Relaxed structures from a DFT study of atomic H adsorbed on Al-terminated RuAl(100) precovered with 14.9 F per nm²

They can include metastable forms and reference structures, such as a clean host or a free molecule. Learned potentials proposed many of the starting structures, and made any amorphous part.

A slab (Al48F16HRu36), relaxed in rev-vdW-DF2 with the first 48 atoms held:
101
Lattice="10.7907 0 0 -4.1503 9.9606 0 0 0 25" pbc="T T F"
Al 0 0 6
Al 4.15 0.83 6
Al 8.3 1.66 6
Al 1.66 2.49 6
Al 5.81 3.32 6
Al -0.83 4.15 6
Al 3.32 4.98 6
Al 7.471 5.81 6
Al 0.83 6.64 6
Al 4.98 7.471 6
Al -1.66 8.3 6
Al 2.49 9.131 6
Ru 2.075 0.415 7.496
Ru 6.225 1.245 7.496
Ru -0.415 2.075 7.496
Ru 3.735 2.905 7.496
Ru 7.886 3.735 7.496
Ru 1.245 4.565 7.496
Ru 5.395 5.395 7.496
Ru -1.245 6.225 7.496
Ru 2.905 7.056 7.496
Ru 7.055 7.886 7.496
Ru 0.415 8.716 7.496
Ru 4.565 9.546 7.496
Al 0 0 8.993
Al 4.15 0.83 8.993
Al 8.3 1.66 8.993
Al 1.66 2.49 8.993
Al 5.81 3.32 8.993
Al -0.83 4.15 8.993
Al 3.32 4.98 8.993
Al 7.471 5.81 8.993
Al 0.83 6.64 8.993
Al 4.98 7.471 8.993
Al -1.66 8.3 8.993
Al 2.49 9.131 8.993
Ru 2.075 0.415 10.489
Ru 6.225 1.245 10.489
Ru -0.415 2.075 10.489
Ru 3.735 2.905 10.489
Ru 7.886 3.735 10.489
Ru 1.245 4.565 10.489
Ru 5.395 5.395 10.489
Ru -1.245 6.225 10.489
Ru 2.905 7.056 10.489
Ru 7.055 7.886 10.489
Ru 0.415 8.716 10.489
Ru 4.565 9.546 10.489
Al 8.334 1.673 11.934
Al 4.142 0.842 12.008
Al 1.686 2.553 11.99
Al 5.856 3.307 11.984
Al -0.778 4.144 12.005
Al 3.342 5.005 11.981
Al 7.491 5.782 11.982
Al 0.807 6.656 11.968
Al 4.936 7.476 12.012
Al -1.677 8.305 11.989
Al 2.447 9.087 11.962
Al 6.585 9.921 11.958
Ru 1.954 0.495 13.446
Ru 6.321 1.182 13.449
Ru 7.035 7.877 13.439
Ru -0.368 1.985 13.464
Ru 3.803 2.945 13.481
Ru 7.984 3.67 13.488
Ru 1.29 4.64 13.481
Ru 5.424 5.382 13.468
Ru -1.236 6.195 13.498
Ru 2.845 7.068 13.512
Ru 0.354 8.716 13.484
Ru 4.438 9.614 13.494
H 2.057 5.845 14.585
Al 7.484 5.8 14.89
Al 4.074 0.875 14.957
Al 5.929 3.243 14.992
Al 4.936 7.411 14.97
Al -1.806 8.391 14.989
Al -0.61 4.084 15.208
Al 2.028 2.759 15.262
Al 2.158 9.102 15.3
Al 6.49 9.692 15.257
Al 3.844 4.908 15.402
Al 0.398 6.833 15.407
Al 8.305 1.599 15.564
F 0.527 2.873 16.172
F 8.939 3.273 16.244
F -2.803 9.391 16.237
F 5.056 0.15 16.292
F 2.943 1.568 16.29
F 6.783 2.258 16.311
F 4.107 6.426 16.328
F 5.676 8.368 16.293
F 3.426 9.877 16.298
F 9.808 0.914 16.363
F 5.104 4.024 16.409
F 2.583 4.177 16.4
F 0.017 5.364 16.4
F 1.706 7.646 16.382
F -0.88 7.749 16.401
F 7.499 5.857 16.569

A slab (Al48F16HRu36), relaxed in rev-vdW-DF2 with the first 48 atoms held:
101
Lattice="10.7907 0 0 -4.1503 9.9606 0 0 0 25" pbc="T T F"
Al 0 0 6
Al 4.15 0.83 6
Al 8.3 1.66 6
Al 1.66 2.49 6
Al 5.81 3.32 6
Al -0.83 4.15 6
Al 3.32 4.98 6
Al 7.471 5.81 6
Al 0.83 6.64 6
Al 4.98 7.471 6
Al -1.66 8.3 6
Al 2.49 9.131 6
Ru 2.075 0.415 7.496
Ru 6.225 1.245 7.496
Ru -0.415 2.075 7.496
Ru 3.735 2.905 7.496
Ru 7.886 3.735 7.496
Ru 1.245 4.565 7.496
Ru 5.395 5.395 7.496
Ru -1.245 6.225 7.496
Ru 2.905 7.056 7.496
Ru 7.055 7.886 7.496
Ru 0.415 8.716 7.496
Ru 4.565 9.546 7.496
Al 0 0 8.993
Al 4.15 0.83 8.993
Al 8.3 1.66 8.993
Al 1.66 2.49 8.993
Al 5.81 3.32 8.993
Al -0.83 4.15 8.993
Al 3.32 4.98 8.993
Al 7.471 5.81 8.993
Al 0.83 6.64 8.993
Al 4.98 7.471 8.993
Al -1.66 8.3 8.993
Al 2.49 9.131 8.993
Ru 2.075 0.415 10.489
Ru 6.225 1.245 10.489
Ru -0.415 2.075 10.489
Ru 3.735 2.905 10.489
Ru 7.886 3.735 10.489
Ru 1.245 4.565 10.489
Ru 5.395 5.395 10.489
Ru -1.245 6.225 10.489
Ru 2.905 7.056 10.489
Ru 7.055 7.886 10.489
Ru 0.415 8.716 10.489
Ru 4.565 9.546 10.489
Al 0.83 6.64 11.888
Al -0.003 0.029 11.972
Al 4.218 0.787 11.975
Al 8.28 1.626 11.972
Al 1.607 2.542 11.986
Al 5.788 3.267 11.959
Al -0.884 4.178 11.98
Al 3.275 4.971 11.974
Al 7.485 5.798 11.988
Al 4.959 7.505 12.041
Al -1.601 8.315 11.96
Al 2.582 9.145 12.012
Ru 2.137 0.444 13.382
Ru -0.482 2.165 13.437
Ru 3.702 2.88 13.416
Ru 7.798 3.689 13.449
Ru 5.345 5.326 13.419
Ru 7.143 7.887 13.397
Ru 6.241 1.211 13.526
Ru 1.135 4.683 13.495
Ru -1.168 6.306 13.498
Ru 2.809 7.003 13.5
Ru 0.556 8.601 13.493
Ru 4.709 9.652 13.675
Al 1.593 2.455 14.907
Al 7.394 5.82 14.911
Al 5.034 7.371 14.932
Al 0.265 0.02 14.967
Al 4.168 0.789 14.958
Al 5.525 3.236 15.234
Al -1.115 4.216 15.207
Al 3.161 4.784 15.207
Al -1.569 8.453 15.192
Al 2.782 9.066 15.329
H 5.05 9.908 15.283
Al 7.933 1.808 15.367
Al 0.782 6.599 15.656
F 6.244 6.623 16.13
F 0.712 1.354 16.152
F 9.326 2.653 16.208
F 2.301 3.404 16.241
F 8.374 5.129 16.249
F -3.12 8.801 16.183
F 4.652 1.924 16.273
F 4.624 4.488 16.276
F 4.054 7.999 16.31
F 1.511 8.24 16.334
F -0.754 9.752 16.256
F 6.875 2.981 16.389
F 0.08 4.962 16.352
F 2.343 5.926 16.385
F -0.78 7.282 16.381
F 7.354 0.477 16.516

A slab (Al48F16HRu36), relaxed in rev-vdW-DF2 with the first 48 atoms held:
101
Lattice="10.7907 0 0 -4.1503 9.9606 0 0 0 25" pbc="T T F"
Al 0 0 6
Al 4.15 0.83 6
Al 8.3 1.66 6
Al 1.66 2.49 6
Al 5.81 3.32 6
Al -0.83 4.15 6
Al 3.32 4.98 6
Al 7.471 5.81 6
Al 0.83 6.64 6
Al 4.98 7.471 6
Al -1.66 8.3 6
Al 2.49 9.131 6
Ru 2.075 0.415 7.496
Ru 6.225 1.245 7.496
Ru -0.415 2.075 7.496
Ru 3.735 2.905 7.496
Ru 7.886 3.735 7.496
Ru 1.245 4.565 7.496
Ru 5.395 5.395 7.496
Ru -1.245 6.225 7.496
Ru 2.905 7.056 7.496
Ru 7.055 7.886 7.496
Ru 0.415 8.716 7.496
Ru 4.565 9.546 7.496
Al 0 0 8.993
Al 4.15 0.83 8.993
Al 8.3 1.66 8.993
Al 1.66 2.49 8.993
Al 5.81 3.32 8.993
Al -0.83 4.15 8.993
Al 3.32 4.98 8.993
Al 7.471 5.81 8.993
Al 0.83 6.64 8.993
Al 4.98 7.471 8.993
Al -1.66 8.3 8.993
Al 2.49 9.131 8.993
Ru 2.075 0.415 10.489
Ru 6.225 1.245 10.489
Ru -0.415 2.075 10.489
Ru 3.735 2.905 10.489
Ru 7.886 3.735 10.489
Ru 1.245 4.565 10.489
Ru 5.395 5.395 10.489
Ru -1.245 6.225 10.489
Ru 2.905 7.056 10.489
Ru 7.055 7.886 10.489
Ru 0.415 8.716 10.489
Ru 4.565 9.546 10.489
Al -0.829 4.181 11.92
Al 2.462 9.118 11.92
Al 10.749 0.028 12.001
Al 4.188 0.83 11.974
Al 8.324 1.645 11.988
Al 1.68 2.538 11.957
Al 5.868 3.282 12.012
Al 3.292 4.999 12.016
Al 7.485 5.776 11.974
Al 0.808 6.655 11.99
Al 4.944 7.434 11.956
Al -1.648 8.292 12.024
Ru 2.068 0.488 13.408
Ru 6.985 7.864 13.407
Ru 6.315 1.127 13.529
Ru -0.373 2.203 13.465
Ru 3.761 2.89 13.452
Ru 8.029 3.698 13.53
Ru 1.158 4.575 13.493
Ru 5.419 5.378 13.453
Ru -1.255 6.176 13.512
Ru 2.862 7.132 13.493
Ru 0.456 8.744 13.512
Ru 4.463 9.457 13.465
H 1.941 5.9 14.486
Al 5.875 3.278 14.856
Al -1.809 8.399 14.93
Al -4.122 9.941 14.88
Al 4.097 0.882 15.029
Al 3.474 4.877 15.02
Al 7.402 5.84 15.029
Al 1.865 2.616 15.237
Al 4.941 7.233 15.238
Al 8.429 1.575 15.274
Al 0.421 6.913 15.39
Al -0.989 4.211 15.663
Al 2.374 9.253 15.661
F -2.999 9.192 16.143
F 9.813 0.652 16.192
F 0.365 2.967 16.198
F 4.044 8.483 16.2
F 2.799 1.431 16.279
F 2.628 3.953 16.3
F 4 6.015 16.299
F 6.395 6.825 16.279
F 4.986 0.104 16.401
F 8.461 5.318 16.403
F 0.187 5.438 16.431
F 1.694 7.696 16.43
F -0.895 7.79 16.375
F 7.309 0.757 16.459
F 8.753 2.923 16.461
F 5.747 3.362 16.538

A slab (Al48F16HRu36), relaxed in rev-vdW-DF2 with the first 48 atoms held:
101
Lattice="10.7907 0 0 -4.1503 9.9606 0 0 0 25" pbc="T T F"
Al 0 0 6
Al 4.15 0.83 6
Al 8.3 1.66 6
Al 1.66 2.49 6
Al 5.81 3.32 6
Al -0.83 4.15 6
Al 3.32 4.98 6
Al 7.471 5.81 6
Al 0.83 6.64 6
Al 4.98 7.471 6
Al -1.66 8.3 6
Al 2.49 9.131 6
Ru 2.075 0.415 7.496
Ru 6.225 1.245 7.496
Ru -0.415 2.075 7.496
Ru 3.735 2.905 7.496
Ru 7.886 3.735 7.496
Ru 1.245 4.565 7.496
Ru 5.395 5.395 7.496
Ru -1.245 6.225 7.496
Ru 2.905 7.056 7.496
Ru 7.055 7.886 7.496
Ru 0.415 8.716 7.496
Ru 4.565 9.546 7.496
Al 0 0 8.993
Al 4.15 0.83 8.993
Al 8.3 1.66 8.993
Al 1.66 2.49 8.993
Al 5.81 3.32 8.993
Al -0.83 4.15 8.993
Al 3.32 4.98 8.993
Al 7.471 5.81 8.993
Al 0.83 6.64 8.993
Al 4.98 7.471 8.993
Al -1.66 8.3 8.993
Al 2.49 9.131 8.993
Ru 2.075 0.415 10.489
Ru 6.225 1.245 10.489
Ru -0.415 2.075 10.489
Ru 3.735 2.905 10.489
Ru 7.886 3.735 10.489
Ru 1.245 4.565 10.489
Ru 5.395 5.395 10.489
Ru -1.245 6.225 10.489
Ru 2.905 7.056 10.489
Ru 7.055 7.886 10.489
Ru 0.415 8.716 10.489
Ru 4.565 9.546 10.489
Al 8.334 1.632 11.919
Al -0.829 4.157 11.882
Al 0.791 6.66 11.918
Al 2.496 9.135 11.882
Al 4.175 0.808 11.989
Al 1.63 2.505 11.989
Al 5.896 3.291 11.997
Al 3.26 5.049 11.997
Al 7.47 5.772 11.967
Al 4.945 7.455 11.967
Al 0.025 0.012 12.053
Al -1.659 8.328 12.053
Ru 3.769 2.957 13.332
Ru 5.382 5.376 13.423
Ru 6.389 1.16 13.468
Ru -0.5 2.166 13.459
Ru 8.057 3.682 13.509
Ru 1.103 4.684 13.469
Ru -1.292 6.131 13.501
Ru 2.79 7.194 13.509
Ru 7.001 7.803 13.455
Ru 0.532 8.671 13.459
Ru 4.497 9.466 13.501
Ru 2.164 0.548 13.705
Al 4.369 0.874 14.931
Al 1.617 2.709 14.931
Al 5.832 3.248 14.887
Al 3.245 4.973 14.887
Al -1.781 8.302 14.961
Al -4.102 9.85 14.961
Al 7.258 5.618 15.241
Al 4.884 7.2 15.241
H 2.331 0.797 15.344
Al 8.454 1.486 15.304
Al 0.611 6.715 15.306
Al -0.879 4.167 15.672
Al 2.524 9.091 15.673
F 4.815 2.25 16.085
F 2.715 3.65 16.085
F -3.002 8.985 16.228
F 9.858 0.614 16.263
F 0.386 2.893 16.262
F 6.401 4.245 16.262
F 3.946 5.882 16.262
F 6.342 6.816 16.309
F -0.735 7.676 16.263
F 0.862 9.77 16.263
F 8.755 2.905 16.419
F -2.141 5.372 16.381
F 1.804 7.539 16.42
F 4.122 8.39 16.381
F 7.309 0.682 16.486
F 0.308 5.349 16.486

A slab (Al48F16Ru36), relaxed in rev-vdW-DF2 with the first 48 atoms held:
100
Lattice="10.7907 0 0 -4.1503 9.9606 0 0 0 25" pbc="T T F"
Al 0 0 6
Al 4.15 0.83 6
Al 8.3 1.66 6
Al 1.66 2.49 6
Al 5.81 3.32 6
Al -0.83 4.15 6
Al 3.32 4.98 6
Al 7.471 5.81 6
Al 0.83 6.64 6
Al 4.98 7.471 6
Al -1.66 8.3 6
Al 2.49 9.131 6
Ru 2.075 0.415 7.496
Ru 6.225 1.245 7.496
Ru -0.415 2.075 7.496
Ru 3.735 2.905 7.496
Ru 7.886 3.735 7.496
Ru 1.245 4.565 7.496
Ru 5.395 5.395 7.496
Ru -1.245 6.225 7.496
Ru 2.905 7.056 7.496
Ru 7.055 7.886 7.496
Ru 0.415 8.716 7.496
Ru 4.565 9.546 7.496
Al 0 0 8.993
Al 4.15 0.83 8.993
Al 8.3 1.66 8.993
Al 1.66 2.49 8.993
Al 5.81 3.32 8.993
Al -0.83 4.15 8.993
Al 3.32 4.98 8.993
Al 7.471 5.81 8.993
Al 0.83 6.64 8.993
Al 4.98 7.471 8.993
Al -1.66 8.3 8.993
Al 2.49 9.131 8.993
Ru 2.075 0.415 10.489
Ru 6.225 1.245 10.489
Ru -0.415 2.075 10.489
Ru 3.735 2.905 10.489
Ru 7.886 3.735 10.489
Ru 1.245 4.565 10.489
Ru 5.395 5.395 10.489
Ru -1.245 6.225 10.489
Ru 2.905 7.056 10.489
Ru 7.055 7.886 10.489
Ru 0.415 8.716 10.489
Ru 4.565 9.546 10.489
Al 8.321 1.688 11.907
Al 3.371 4.996 11.927
Al 0.779 6.65 11.91
Al 6.602 9.904 11.925
Al 4.151 0.836 12.026
Al 1.664 2.559 11.984
Al 5.839 3.296 11.994
Al -0.748 4.12 12.042
Al 7.496 5.786 11.991
Al 4.901 7.505 12.039
Al -1.67 8.314 12.003
Al 2.479 9.089 11.952
Ru 7.025 7.881 13.446
Ru 1.95 0.508 13.45
Ru 6.346 1.164 13.471
Ru -0.397 1.889 13.469
Ru 3.751 2.959 13.479
Ru 7.965 3.684 13.468
Ru 1.409 4.74 13.515
Ru 5.413 5.402 13.455
Ru -1.212 6.186 13.493
Ru 2.715 6.985 13.528
Ru 0.408 8.679 13.481
Ru 4.467 9.715 13.544
Al 4.08 0.872 14.936
Al 7.485 5.81 14.874
Al 4.884 7.445 14.939
Al 5.891 3.239 14.97
Al -1.79 8.392 14.966
Al -0.591 4.063 15.145
Al 2.038 2.771 15.3
Al 2.185 9.1 15.345
Al 6.481 9.666 15.325
Al 3.782 4.943 15.365
Al 0.434 6.774 15.414
Al 8.266 1.499 15.67
F 8.92 3.222 16.133
F 0.514 2.848 16.163
F -2.786 9.372 16.25
F 5.025 0.117 16.286
F 2.958 1.573 16.299
F 6.75 2.272 16.315
F 4.076 6.449 16.302
F 5.677 8.324 16.308
F 5.063 4.052 16.362
F 2.551 4.209 16.416
F -0.023 5.318 16.397
F 1.716 7.618 16.399
F -0.856 7.727 16.363
F 9.801 0.875 16.464
F 3.373 9.866 16.465
F 7.522 5.807 16.552
